Orthorhombic SrCaAsCl from first principles

SrCaAsCl was built from SrCaAsI (Pmm2; itself a randomly generated crystal) by replacing I by Cl.

Method
We optimised the atoms and lattice with plane-wave PBEsol in VASP, keeping the symmetry. We then ran the hybrid PBE0 (PySCF) on the result. For comparison we relaxed it with the machine-learned potential PET-OMat-S.

Computing times, on virtual CPUs of a shared Intel Xeon server
Method | k-points | One run
PBEsol (VASP) | 6×6×4 | not given
r2SCAN (VASP) | 6×6×4 | not given
PBE0 (PySCF) | 3×3×2 | 14 min on 1 CPU
PET-OMat-S | n/a | under 1 s on 1 CPU
One run is the wall time to compute the 4-atom cell from scratch, at fixed geometry with those k-points, plus any analysis of its bands, orbitals and charges, which differs between methods.

The cell's proportions changed by 99% as it relaxed. The relaxed crystal lies within 0.1 Å of the higher symmetry P4/mmm. In a test of crystals so near a higher symmetry, about one in twenty had stopped over 1 meV per atom short of its minimum.

Structure
data_SrCaAsCl
_symmetry_space_group_name_H-M 'Pmmm'
_symmetry_Int_Tables_number 47
_cell_length_a 4.354
_cell_length_b 4.38
_cell_length_c 5.777
_cell_angle_alpha 90
_cell_angle_beta 90
_cell_angle_gamma 90
loop_
_atom_site_label
_atom_site_fract_x
_atom_site_fract_y
_atom_site_fract_z
Ca1 0.5 0.5 0.5
As1 0.5 0.5 0
Sr1 0 0 0
Cl1 0 0 0.5

Sr has 4 As at 3.09 and 2 Cl at 2.89 Å; Ca has 2 As at 2.89 and 4 Cl at 3.09 Å.

Stability
At 0 K, PBEsol finds no imaginary vibration at the zone centre, though PET-OMat-S finds a vibration that is very soft or unstable.

Properties
Property | PBEsol | PBE0 | PET-OMat-S
Band gap (eV) | 0.00 | 1.40 | n/a
Formation energy (eV/atom) | −1.621 | n/a | −1.654
Volume per atom (Å³) | 27.55 | n/a | 28.99
Bulk modulus (GPa) | 39 | n/a | 36

It has no band gap in PBEsol.